Relaxed structures from a DFT study of one CO molecule in organosilicate glass (SiCOH) with one methyl group to each Si (modelled as Si22C22O33H66)

They can include metastable forms, forms that only their symmetry keeps from distorting, and reference structures, such as a clean host or a free molecule. Many lattices were held, and may come from another functional. Learned potentials proposed many of the starting structures, and made any amorphous part.

A cell of the film with one added CO (23 C, 66 H, 34 O and 22 Si atoms), relaxed in r2SCAN+rVV10:
145
Lattice="11.7805 -0.0868 0.4694 -0.0951 12.0112 -0.5051 0.4679 -0.5009 11.1745" pbc="T T T"
O 1.091 5.736 0.152
O 10.792 7.244 0.205
O 0.86 10.76 0.32
C 10.548 0.337 0.639
H 11.033 1.317 0.604
H 10.069 3.376 0.58
Si 2.664 5.765 0.607
H 7.712 9.318 0.649
Si 2.434 10.845 0.734
H 9.393 4.986 0.852
O 3.089 7.288 0.969
H 7.313 11.638 0.99
H 2.743 1.26 1.052
O 6.999 2.878 1.09
C 8.61 8.874 1.088
C 9.639 4.036 1.34
H 8.302 7.978 1.64
H 10.247 0.153 1.675
H 2.81 3.559 1.696
C 3.061 0.508 1.784
H 4.155 0.526 1.792
H 9.023 9.592 1.8
H 5.595 8.565 1.911
O 2.678 9.745 1.899
C 2.954 4.599 2.005
C 6.821 11.803 1.954
H 0.722 1.629 2.116
H 10.425 4.249 2.072
Si 8.149 3.329 2.178
H 6.083 0.476 2.277
H 3.997 4.694 2.333
Si 3.197 8.249 2.292
H 6.422 10.851 2.317
H 2.709 0.804 2.773
H 6.99 5.416 2.799
C 4.98 8.325 2.786
C 0.219 2.172 2.917
H 0.602 3.197 2.931
H 2.31 4.783 2.868
O 8.586 1.998 3.037
H 11.2 9.148 3.036
H 1.127 7.224 3.13
H 10.933 2.124 3.15
H 5.32 7.358 3.176
C 7.411 4.561 3.343
O 9.263 11.648 3.439
Si 8.069 0.585 3.646
C 2.072 7.544 3.586
H 5.163 9.08 3.557
H 9.709 8.589 3.816
H 6.617 4.107 3.94
H 8.166 4.94 4.041
C 10.621 9.172 3.967
H 2.525 6.675 4.071
H 3.35 10.847 4.204
H 1.833 8.272 4.362
H 4.707 0.051 4.464
H 4.428 4.015 4.462
Si 10.275 10.904 4.481
Si 0.416 1.386 4.561
H 11.208 8.673 4.744
C 3.979 11.585 4.714
H 7.556 8.859 4.919
O 11.765 -0.277 5.02
O 7.299 0.844 5.059
O 1.948 1.46 5.087
H 5.187 5.351 5.341
H 6.78 10.412 5.256
C 4.434 4.561 5.412
H 0.88 5.007 5.38
H 4.629 11.056 5.417
H 3.454 5.011 5.538
H 1.285 9.874 5.458
C 7.204 9.517 5.723
C 3.991 8.185 5.992
O 9.613 10.945 5.981
Si 3.043 0.811 6.103
O 11.237 2.097 6.058
H 6.392 8.998 6.238
O 6.417 2.933 6.398
C 1.159 4.944 6.438
H 7.592 6.727 6.446
Si 7.298 1.589 6.489
C 1.033 9.619 6.491
H 1.654 3.98 6.597
H 1.196 8.549 6.639
O 3.925 2.043 6.662
Si 4.875 3.351 6.718
H 1.877 5.741 6.652
O 3.889 7.29 6.686
Si 8.597 9.998 6.839
O 8.776 1.982 6.954
H 11.741 9.714 7.086
H 8.252 5.252 7.157
O 2.285 0.137 7.379
Si 10.305 2.311 7.359
C 7.95 6.279 7.38
O 9.438 8.716 7.355
O 6.604 0.601 7.574
Si 1.972 10.72 7.628
O 10.365 3.898 7.713
O 10.793 6.499 7.685
Si 11.473 5.048 7.989
Si 9.384 7.241 8.042
O 3.433 10.099 8.023
H 7.11 6.234 8.079
H 6.034 8.242 8.143
O 4.805 3.908 8.241
O 8.07 10.813 8.155
H 10.78 0.233 8.561
H 1.32 7.804 8.567
C 10.84 1.302 8.788
H 7.668 3.846 8.787
H 2.698 6.732 8.891
Si 6.996 -0.113 8.98
O 1.132 11.013 8.985
H 11.872 1.525 9.08
H 2.017 2.944 9.084
C 5.522 8.371 9.098
O 5.586 11.192 9.077
Si 4.556 9.934 9.194
H 2.933 1.447 9.308
C 1.856 7.261 9.35
H 4.907 7.485 9.281
H 10.189 1.498 9.644
O 11.906 4.94 9.562
C 2.773 2.451 9.705
Si 4.325 3.44 9.729
O 9.331 7.42 9.659
C 7.946 3.818 9.844
H 9.036 3.773 9.9
H 6.296 8.403 9.875
O 7.546 0.972 10.044
H 2.264 7.991 10.054
Si 0.735 6.07 10.194
H 7.625 4.767 10.291
O 11.162 9.187 10.419
O 5.494 2.583 10.48
O 4.081 4.838 10.53
O 3.818 9.966 10.625
H 2.347 2.364 10.711
Si 7.104 2.418 10.681
Si 12.05 10.507 10.766
Si 10.244 7.935 10.911
H 10.116 -0.125 11.192

A cell of the film (22 C, 66 H, 33 O and 22 Si atoms), relaxed in r2SCAN+rVV10:
143
Lattice="11.7805 -0.0868 0.4694 -0.0951 12.0112 -0.5051 0.4679 -0.5009 11.1745" pbc="T T T"
O 1.076 5.568 0.025
O 0.867 10.722 0.284
C 10.489 0.211 0.555
H 10.94 1.208 0.564
Si 2.548 5.681 0.724
H 7.912 9.353 0.697
Si 2.453 10.8 0.657
H 2.765 1.224 0.926
H 5.506 8.871 0.959
H 10.213 3.58 1.105
O 2.799 7.237 1.096
C 8.785 8.812 1.075
H 7.241 11.705 1.078
O 7.184 2.723 1.2
H 9.298 5.087 1.204
H 10.138 -0.007 1.569
C 3.114 0.472 1.64
H 4.207 0.487 1.6
H 8.419 7.929 1.61
C 9.595 4.196 1.767
H 5.651 7.33 1.81
H 9.294 9.462 1.788
C 5.259 8.351 1.891
O 2.74 9.758 1.871
H 2.547 3.56 2.003
H 0.788 1.538 2.103
C 6.774 11.856 2.057
C 2.702 4.62 2.224
Si 3.427 8.304 2.165
H 6.055 0.561 2.422
Si 8.118 3.291 2.416
H 6.347 10.908 2.395
H 2.804 0.768 2.645
H 10.237 4.533 2.589
H 3.723 4.719 2.613
H 5.791 8.846 2.711
C 0.158 2.059 2.826
H 0.429 3.118 2.827
H 10.9 1.895 2.967
H 2.01 4.909 3.02
H 6.765 5.278 2.972
H 11.258 9.04 3.087
O 8.617 1.979 3.268
O 9.237 11.531 3.438
C 7.073 4.368 3.502
Si 8.07 0.533 3.766
H 6.169 3.837 3.819
C 3.005 7.813 3.898
H 9.766 8.472 3.86
H 1.923 7.712 4.032
C 10.663 9.079 4.006
H 3.469 6.856 4.161
H 3.419 11.181 4.162
H 7.608 4.666 4.41
H 4.674 0.492 4.493
Si 0.276 1.354 4.512
Si 10.276 10.817 4.477
O 11.658 11.671 4.491
H 3.364 8.559 4.617
H 11.248 8.619 4.809
H 7.479 8.857 4.905
H 4.074 4.848 5.074
H 0.534 4.962 5.063
C 4.075 -0.065 5.218
O 7.34 0.726 5.211
O 1.75 1.575 5.151
H 6.64 10.353 5.339
H 1.379 9.862 5.374
H 4.665 11.446 5.404
C 7.133 9.466 5.749
O 10.933 1.994 5.896
H 5.443 5.572 5.937
C 1.029 4.993 6.042
O 9.596 10.884 5.966
Si 2.917 1.027 6.142
H 1.645 4.094 6.133
C 4.504 5.025 6.065
H 1.683 5.87 6.052
H 6.387 8.881 6.295
O 6.21 2.826 6.351
H 7.649 6.576 6.39
C 1.096 9.643 6.408
Si 7.187 1.562 6.579
H 3.812 5.66 6.625
H 1.289 8.584 6.597
O 3.632 2.359 6.732
Si 8.562 9.955 6.818
Si 4.821 3.44 6.942
H 11.797 9.715 6.968
O 8.607 2.075 7.113
H 8.261 5.146 7.231
Si 10.198 2.307 7.303
O 9.393 8.661 7.314
O 2.252 0.219 7.387
C 7.964 6.189 7.365
O 10.374 3.896 7.597
Si 1.983 10.762 7.567
O 6.499 0.603 7.697
O 10.806 6.49 7.654
Si 11.513 5.028 7.806
H 5.198 7.82 7.85
O 3.464 10.173 7.928
H 7.099 6.212 8.034
Si 9.377 7.192 8.007
O 8.074 10.799 8.129
H 10.714 0.24 8.512
O 4.975 3.715 8.535
H 1.47 7.716 8.489
C 10.855 1.31 8.692
H 11.925 1.486 8.846
H 2.836 6.635 8.838
H 7.73 3.774 8.935
C 5.376 8.227 8.85
O 1.152 10.983 8.944
Si 6.989 -0.173 9.041
H 6.458 8.327 8.992
Si 4.534 9.851 9.111
H 2.146 2.827 9.223
O 5.632 11.055 9.152
O 12.092 4.848 9.324
C 1.979 7.158 9.28
H 3.033 1.331 9.539
H 10.332 1.566 9.618
O 9.308 7.396 9.62
H 5.018 7.486 9.573
C 2.85 2.343 9.909
Si 4.409 3.319 10.01
C 8.009 3.724 9.989
H 9.101 3.67 10.044
Si 0.815 5.947 10.036
H 2.361 7.872 10.012
O 7.564 0.874 10.127
O 11.255 9.074 10.325
H 7.7 4.668 10.456
O 3.784 9.819 10.541
Si 12.067 10.434 10.707
Si 7.188 2.307 10.829
O 5.567 2.479 10.787
O 4.146 4.722 10.807
Si 10.314 7.842 10.826
H 2.349 2.274 10.88
H 10.091 -0.271 11.06
O 11.301 6.591 11.176

A cell of the film (22 C, 66 H, 33 O and 22 Si atoms), relaxed in r2SCAN+rVV10:
143
Lattice="11.7805 -0.0868 0.4694 -0.0951 12.0112 -0.5051 0.4679 -0.5009 11.1745" pbc="T T T"
O 1.068 5.542 0.021
O 0.855 10.752 0.276
C 10.458 0.201 0.533
H 10.899 1.202 0.543
Si 2.536 5.661 0.727
H 7.919 9.335 0.723
Si 2.44 10.807 0.655
H 2.802 1.228 0.947
H 5.465 8.928 0.854
H 10.221 3.598 1.142
O 2.776 7.219 1.096
C 8.799 8.798 1.091
H 7.258 11.68 1.094
O 7.205 2.717 1.209
H 9.298 5.1 1.24
H 10.103 -0.018 1.546
H 5.643 7.354 1.634
H 8.443 7.915 1.632
C 3.115 0.466 1.665
H 4.209 0.459 1.658
C 9.596 4.208 1.803
C 5.256 8.37 1.773
H 9.313 9.452 1.797
O 2.715 9.745 1.854
H 2.542 3.547 2.022
H 0.769 1.508 2.091
Si 3.437 8.303 2.128
C 6.782 11.855 2.064
C 2.692 4.61 2.233
H 6.077 0.57 2.407
Si 8.119 3.294 2.437
H 6.336 10.92 2.414
H 10.231 4.547 2.629
H 3.713 4.717 2.621
H 5.822 8.831 2.589
H 2.782 0.761 2.663
C 0.144 2.045 2.806
H 0.42 3.102 2.787
H 10.885 1.881 2.949
H 2 4.903 3.029
H 6.742 5.271 2.959
H 11.279 9.055 3.097
O 8.613 1.985 3.295
O 9.243 11.531 3.447
C 7.048 4.368 3.501
Si 8.072 0.531 3.779
H 6.143 3.832 3.805
C 3.098 7.825 3.882
H 9.791 8.47 3.867
C 10.682 9.086 4.016
H 3.6 6.886 4.14
H 2.025 7.695 4.061
H 3.412 11.213 4.164
H 7.565 4.677 4.416
H 4.657 0.534 4.5
Si 0.261 1.367 4.503
Si 10.282 10.821 4.488
O 11.66 11.681 4.505
H 3.463 8.592 4.575
H 11.272 8.629 4.817
H 7.503 8.894 4.882
O 1.731 1.612 5.141
H 4.07 4.872 5.104
H 0.538 4.982 5.057
C 4.059 -0.029 5.223
O 7.336 0.711 5.223
H 1.391 9.866 5.363
H 6.622 10.349 5.367
H 4.65 11.487 5.412
C 7.141 9.465 5.747
O 10.906 2.008 5.873
C 1.029 5.007 6.037
H 5.445 5.579 5.973
O 9.599 10.887 5.976
Si 2.887 1.055 6.14
H 1.644 4.106 6.126
C 4.502 5.037 6.096
H 1.685 5.882 6.056
O 6.177 2.808 6.335
H 6.415 8.839 6.274
H 7.681 6.563 6.373
C 1.129 9.625 6.398
Si 7.173 1.563 6.58
H 1.387 8.578 6.577
O 3.597 2.382 6.749
H 3.815 5.671 6.662
Si 8.562 9.958 6.824
Si 4.808 3.44 6.954
H 11.824 9.634 6.97
O 8.587 2.102 7.106
Si 10.181 2.323 7.287
H 8.255 5.146 7.262
O 9.394 8.667 7.326
O 2.205 0.238 7.37
C 7.968 6.196 7.365
O 10.366 3.911 7.58
Si 1.971 10.78 7.556
O 6.496 0.61 7.709
O 10.809 6.5 7.665
Si 11.511 5.035 7.801
H 5.151 7.866 7.814
O 3.466 10.239 7.928
H 7.088 6.245 8.012
Si 9.377 7.197 8.016
O 8.068 10.799 8.133
H 10.717 0.254 8.488
O 4.99 3.695 8.547
H 1.471 7.692 8.483
C 10.843 1.325 8.673
H 11.91 1.515 8.832
C 5.353 8.257 8.816
H 2.842 6.624 8.856
H 6.439 8.348 8.937
O 1.127 10.983 8.926
H 7.742 3.788 8.955
Si 6.994 -0.163 9.052
Si 4.528 9.885 9.108
H 2.171 2.777 9.218
O 5.637 11.076 9.178
O 12.089 4.837 9.317
C 1.977 7.144 9.284
H 5.004 7.51 9.536
H 3.071 1.294 9.557
H 10.312 1.571 9.597
O 9.3 7.393 9.629
C 2.873 2.308 9.916
Si 4.42 3.301 10.022
C 8.019 3.738 10.01
Si 0.812 5.93 10.035
H 2.346 7.868 10.013
O 7.585 0.885 10.127
H 9.111 3.694 10.069
O 11.259 9.06 10.33
H 7.698 4.677 10.479
O 3.769 9.835 10.534
Si 12.051 10.435 10.696
Si 7.206 2.311 10.841
O 5.584 2.475 10.806
O 4.139 4.702 10.816
Si 10.315 7.83 10.832
H 2.362 2.241 10.883
H 10.063 -0.29 11.033
O 11.297 6.573 11.173

A cell of the film with one added CO (23 C, 66 H, 34 O and 22 Si atoms), relaxed in r2SCAN+rVV10:
145
Lattice="11.9226 0.101 -0.072 0.0994 11.7058 -0.0318 -0.0716 -0.0326 11.9666" pbc="T T T"
O 4.626 4.736 -0.026
O 2.244 3.633 0.112
O 6.156 0.167 0.336
O 0.784 1.428 0.263
Si 4.58 0.575 0.425
O 4.454 2.182 0.442
Si 3.742 3.616 0.752
Si 10.084 10.594 0.784
O 7.033 4.631 1.079
H 2.979 8.687 1.101
O 8.477 10.619 1.078
O 10.57 0.351 1.185
H 4.535 7.844 1.18
H 8.38 2.059 1.431
H 3.034 6.945 1.412
H 11.965 9.182 1.442
Si 11.783 1.372 1.521
H 8.061 7.501 1.524
H 0.291 5.542 1.627
C 3.533 7.897 1.621
Si 7.292 11.617 1.559
H 10.446 8.312 1.679
O 11.129 2.821 1.838
C 10.927 9.29 1.778
O 4.086 11.676 1.779
C 7.832 1.52 2.208
O 9.343 4.673 2.31
Si 7.812 5.204 2.378
H 7.005 2.163 2.529
C 7.755 7.041 2.467
C 3.721 3.943 2.562
C 0.126 5.297 2.683
H 6.738 7.377 2.687
O 6.404 10.873 2.725
Si 10.772 4.084 2.786
H 3.351 4.947 2.787
H 10.942 9.551 2.841
H 1.392 11.382 2.777
C 0.842 0.651 3.02
H 4.743 3.885 2.955
H 8.509 1.391 3.059
H 3.101 3.22 3.102
H 1.082 4.976 3.106
H 11.737 6.312 3.125
Si 4.84 11.159 3.141
H 1.656 1.34 3.266
H 8.402 7.423 3.265
Si 3.627 8.271 3.427
O 4.117 9.818 3.648
O 7.077 4.524 3.671
H 0.202 0.558 3.904
H 1.216 8.62 3.859
O 4.76 7.303 4.108
H 5.119 1.664 4.176
O 10.696 3.54 4.324
C 2.034 8.078 4.347
H 1.753 7.022 4.413
C 4.661 0.725 4.5
O 9.427 10.988 4.63
H 3.626 0.937 4.789
C 8.722 10.109 4.791
H 11.521 7.576 5.181
Si 7.195 4.797 5.274
H 5.192 0.383 5.394
H 9.768 7.343 5.421
H 2.125 8.459 5.371
O 6.723 6.32 5.576
Si 5.341 7.168 5.625
H 6.176 9.46 5.647
O 8.759 4.719 5.683
Si 10.125 3.851 5.815
H 5.15 3.583 5.914
C 10.718 7.557 5.922
H 0.169 11.327 6.009
H 9.184 1.607 6.149
H 6.582 2.546 6.061
H 1.927 11.208 6.147
C 6.204 3.562 6.21
H 10.653 8.55 6.376
C 5.658 8.825 6.372
O 4.233 6.307 6.461
O 11.174 4.801 6.623
C 9.812 2.287 6.733
H 4.72 9.317 6.652
C 1.019 11.536 6.667
H 0.983 0.915 6.836
H 10.732 1.755 6.987
Si 11.004 6.302 7.241
H 6.261 3.79 7.28
H 6.296 8.739 7.257
H 3.75 1.213 7.56
H 9.287 2.512 7.668
H 2.243 4.348 7.887
Si 3.914 6.135 8.047
O 0.989 9.039 7.961
H 3.868 3.674 8.11
H 8.304 11.298 8.093
H 4.824 11.573 8.143
O 0.436 6.485 8.174
O 9.736 6.3 8.27
Si 0.844 10.627 8.258
C 3.198 4.486 8.406
C 4.213 0.793 8.459
O 2.908 7.327 8.498
H 4.976 1.5 8.804
Si 1.353 7.682 8.782
O 5.312 6.353 8.851
O 11.315 11.02 8.866
O 9.922 8.796 9.051
O 7.603 7.577 9.202
C 8.501 11.298 9.171
O 2.019 11.028 9.306
Si 9.203 7.364 9.375
H 5.175 9.482 9.394
H 8.502 0.634 9.526
H 6.086 3.706 9.513
H 3.016 4.388 9.481
Si 10.019 10.337 9.574
H 7.628 10.875 9.679
Si 2.964 0.481 9.778
H 11.149 2.917 9.776
H 0.196 4.297 9.802
Si 6.156 7.284 9.882
O 2.143 1.849 10.086
H 7.759 3.89 10.065
C 5.309 8.861 10.285
C 11.762 3.593 10.382
C 6.736 3.668 10.392
C 1.14 7.91 10.598
H 4.317 8.677 10.708
H 6.718 2.649 10.793
H 0.139 8.252 10.871
H 1.852 8.67 10.938
H 5.884 9.441 11.015
C 9.62 6.764 11.067
H 1.355 6.981 11.14
O 3.799 11.656 11.102
Si 1.229 2.571 11.224
H 11.119 4.031 11.153
O 6.405 6.413 11.237
H 10.699 6.622 11.178
O 10.253 10.27 11.179
H 9.133 5.808 11.282
Si 6.156 4.866 11.668
H 9.29 7.481 11.822

A cell of the film with one added CO (23 C, 66 H, 34 O and 22 Si atoms), relaxed in r2SCAN+rVV10:
145
Lattice="11.9226 0.101 -0.072 0.0994 11.7058 -0.0318 -0.0716 -0.0326 11.9666" pbc="T T T"
O 2.243 3.628 0.105
O 6.164 0.18 0.334
O 0.757 1.441 0.252
Si 4.585 0.571 0.415
O 4.452 2.177 0.424
Si 3.746 3.611 0.733
Si 10.102 10.61 0.826
O 8.483 10.635 1.047
O 7.03 4.616 1.06
H 2.94 8.638 1.114
O 10.574 0.369 1.248
H 4.474 7.756 1.181
H 0.126 5.639 1.432
H 2.95 6.9 1.443
Si 11.781 1.413 1.53
H 8.387 2.053 1.502
H 8.015 7.511 1.516
C 3.479 7.839 1.635
H 11.955 9.241 1.65
Si 7.291 11.608 1.56
H 10.444 8.328 1.721
O 11.113 2.862 1.822
O 4.087 11.664 1.764
C 10.885 9.316 1.878
C 7.827 1.494 2.257
O 9.327 4.71 2.311
Si 7.787 5.209 2.363
C 3.746 3.92 2.543
C 0.11 5.377 2.496
C 7.697 7.046 2.452
H 7.001 2.131 2.591
Si 10.786 4.16 2.734
H 6.67 7.365 2.651
O 6.399 10.837 2.703
H 3.357 4.908 2.806
H 1.116 5.052 2.774
H 1.374 11.448 2.841
H 4.775 3.873 2.919
H 10.779 9.562 2.941
C 0.876 0.75 3.029
H 11.796 6.384 2.991
H 8.495 1.333 3.11
H 3.153 3.167 3.071
Si 4.837 11.125 3.122
H 1.732 1.414 3.184
H 8.323 7.436 3.261
Si 3.601 8.237 3.435
O 7.053 4.513 3.648
O 4.115 9.781 3.619
H 0.282 0.753 3.949
H 1.205 8.648 3.911
O 4.728 7.264 4.122
H 5.091 1.628 4.175
O 10.792 3.685 4.296
H 1.712 7.026 4.427
C 2.017 8.075 4.373
C 4.645 0.679 4.491
H 3.606 0.875 4.779
H 11.507 7.486 5.18
O 1.957 4.515 5.3
Si 7.179 4.765 5.253
H 5.18 0.338 5.383
H 9.754 7.281 5.425
H 2.135 8.433 5.404
C 1.895 3.432 5.634
O 6.709 6.284 5.574
Si 5.335 7.146 5.63
H 6.284 9.395 5.609
O 8.746 4.68 5.651
Si 10.136 3.854 5.777
H 9.298 1.543 5.896
H 5.137 3.544 5.886
C 10.705 7.504 5.921
H 6.57 2.507 6.022
H 0.173 11.246 5.997
H 1.929 11.13 6.137
C 6.192 3.522 6.18
H 10.649 8.517 6.333
C 5.705 8.811 6.333
O 4.234 6.312 6.5
C 9.858 2.212 6.558
H 4.786 9.365 6.556
C 1.023 11.476 6.648
O 11.12 4.766 6.7
H 0.994 0.858 6.778
H 10.796 1.717 6.821
H 6.301 8.725 7.248
H 6.25 3.74 7.252
Si 10.978 6.287 7.277
H 3.737 1.226 7.548
H 9.279 2.334 7.481
O 0.971 9.016 7.993
H 3.849 3.68 8.076
Si 3.931 6.152 8.09
H 4.841 11.606 8.129
H 2.227 4.386 8.179
O 0.42 6.464 8.197
H 8.314 11.325 8.207
O 9.709 6.327 8.304
Si 0.852 10.611 8.262
C 4.214 0.817 8.446
C 3.264 4.495 8.511
O 2.894 7.317 8.533
H 4.964 1.539 8.787
Si 1.335 7.661 8.813
O 5.335 6.415 8.865
O 11.338 11.034 8.889
O 9.953 8.812 9.11
O 7.613 7.643 9.261
O 2.046 11.017 9.287
C 8.537 11.318 9.279
Si 9.208 7.393 9.422
H 5.18 9.527 9.445
H 6.097 3.76 9.474
H 8.549 0.651 9.64
H 3.278 4.37 9.599
Si 10.063 10.352 9.634
H 11.18 2.94 9.715
Si 2.973 0.481 9.766
H 0.211 4.329 9.811
H 7.675 10.894 9.806
Si 6.162 7.332 9.921
H 7.768 3.935 10.037
O 2.139 1.839 10.084
C 5.301 8.897 10.331
C 11.769 3.603 10.358
C 6.743 3.707 10.354
C 1.131 7.878 10.63
H 6.723 2.68 10.738
H 4.303 8.708 10.736
H 0.132 8.212 10.92
H 1.843 8.642 10.965
H 11.101 4.014 11.123
C 9.628 6.76 11.102
H 5.864 9.473 11.075
O 3.812 11.654 11.087
Si 1.224 2.574 11.212
H 10.703 6.578 11.187
H 1.362 6.949 11.165
O 10.344 10.279 11.234
H 9.112 5.819 11.314
O 6.397 6.436 11.262
Si 6.155 4.876 11.653
O 4.553 4.698 11.914
H 9.34 7.479 11.873

A cell of the film with one added CO (23 C, 66 H, 34 O and 22 Si atoms), relaxed in r2SCAN+rVV10:
145
Lattice="11.9226 0.101 -0.072 0.0994 11.7058 -0.0318 -0.0716 -0.0326 11.9666" pbc="T T T"
H 9.269 7.188 -0.06
O 0.636 1.466 0.134
O 4.575 4.77 0.123
O 2.234 3.566 0.338
O 6.212 0.217 0.533
Si 4.633 0.605 0.534
O 4.497 2.21 0.611
Si 10.024 10.578 0.833
Si 3.748 3.621 0.929
O 7.08 4.582 0.994
H 2.862 8.717 1.14
H 4.465 7.966 1.174
O 10.607 0.28 1.283
O 8.465 10.595 1.307
H 3.022 6.967 1.37
H 7.933 7.543 1.43
H 11.963 9.165 1.356
Si 11.752 1.408 1.469
H 0.29 5.52 1.482
H 10.472 8.218 1.461
C 3.464 7.937 1.62
C 10.913 9.197 1.668
O 11.009 2.825 1.751
O 4.05 11.65 1.82
Si 7.269 11.571 1.795
H 8.464 1.951 1.98
O 9.355 4.773 2.275
Si 7.801 5.225 2.299
C 7.65 7.059 2.366
C 0.17 5.267 2.542
C 7.809 1.384 2.645
H 6.616 7.341 2.585
C 3.765 3.987 2.731
Si 10.767 4.115 2.703
H 10.886 9.348 2.753
O 6.296 10.763 2.849
H 1.456 11.555 2.782
C 0.934 0.851 2.94
H 6.991 2.048 2.945
H 1.133 4.9 2.907
H 3.419 5.005 2.936
H 1.773 1.55 3.02
H 11.848 6.288 3.01
H 4.797 3.927 3.096
H 8.274 7.472 3.167
Si 4.734 11.118 3.214
H 3.15 3.294 3.313
Si 3.547 8.246 3.44
H 8.381 1.126 3.544
O 7.083 4.544 3.603
O 3.932 9.816 3.711
H 0.378 0.883 3.883
H 1.128 8.413 3.87
O 4.757 7.339 4.073
H 4.995 1.638 4.229
O 10.728 3.587 4.248
C 1.978 7.932 4.366
H 1.767 6.862 4.452
C 4.539 0.699 4.557
H 3.497 0.908 4.823
H 11.336 7.639 5.134
Si 7.217 4.815 5.204
H 2.047 8.338 5.383
H 5.059 0.373 5.464
O 6.735 6.333 5.513
O 8.783 4.757 5.606
Si 5.375 7.213 5.574
H 9.617 7.459 5.564
H 6.363 9.449 5.57
Si 10.162 3.91 5.738
H 5.186 3.595 5.87
H 6.618 2.554 5.968
C 10.621 7.639 5.962
H 9.23 1.663 6.134
C 6.245 3.568 6.145
H 0.202 11.461 6.159
C 5.777 8.864 6.29
H 1.958 11.334 6.309
O 4.259 6.397 6.441
H 10.64 8.633 6.422
O 11.21 4.878 6.526
H 4.868 9.429 6.525
C 9.871 2.36 6.686
C 1.046 11.645 6.831
H 10.799 1.838 6.932
H 1.012 1.018 7.043
H 6.325 3.776 7.218
Si 11.019 6.345 7.214
H 6.374 8.754 7.201
H 3.693 1.186 7.58
H 9.37 2.605 7.63
H 8.282 10.534 7.847
H 3.901 3.721 7.949
H 2.277 4.426 7.87
Si 3.963 6.187 8.025
O 1.072 9.107 8.032
O 0.481 6.548 8.088
H 4.757 11.522 8.121
C 3.264 4.52 8.338
O 9.8 6.242 8.299
Si 0.869 10.676 8.39
C 4.199 0.764 8.454
O 2.947 7.348 8.524
H 8.47 0.364 8.707
H 5.007 1.449 8.736
O 5.37 6.412 8.81
Si 1.387 7.702 8.786
C 8.471 10.992 8.824
O 11.317 10.974 8.976
O 10.065 8.663 9.241
O 7.684 7.542 9.267
H 3.143 4.351 9.414
H 5.306 9.532 9.365
H 11.552 3.315 9.466
H 5.688 3.774 9.531
Si 9.271 7.252 9.457
H 7.593 10.811 9.454
O 2.009 11.1 9.473
Si 9.986 10.259 9.578
H 7.427 3.912 9.832
Si 3.027 0.521 9.855
Si 6.199 7.303 9.886
H 0.616 4.609 9.979
O 2.286 1.93 10.184
C 6.46 3.699 10.301
C 5.396 8.91 10.261
O 9.511 2.044 10.435
C 0.104 3.729 10.379
C 1.147 7.827 10.608
H 6.474 2.671 10.678
H 4.387 8.761 10.658
H 0.13 8.114 10.885
H 11.235 4.17 10.98
H 1.83 8.592 10.995
H 5.97 9.475 11.005
C 9.613 6.529 11.114
H 1.394 6.883 11.108
O 3.836 0.015 11.176
H 9.165 5.535 11.215
O 6.338 6.42 11.248
O 9.99 10.41 11.19
C 8.864 1.76 11.326
Si 1.283 2.633 11.258
H 10.689 6.429 11.285
Si 6.076 4.871 11.672
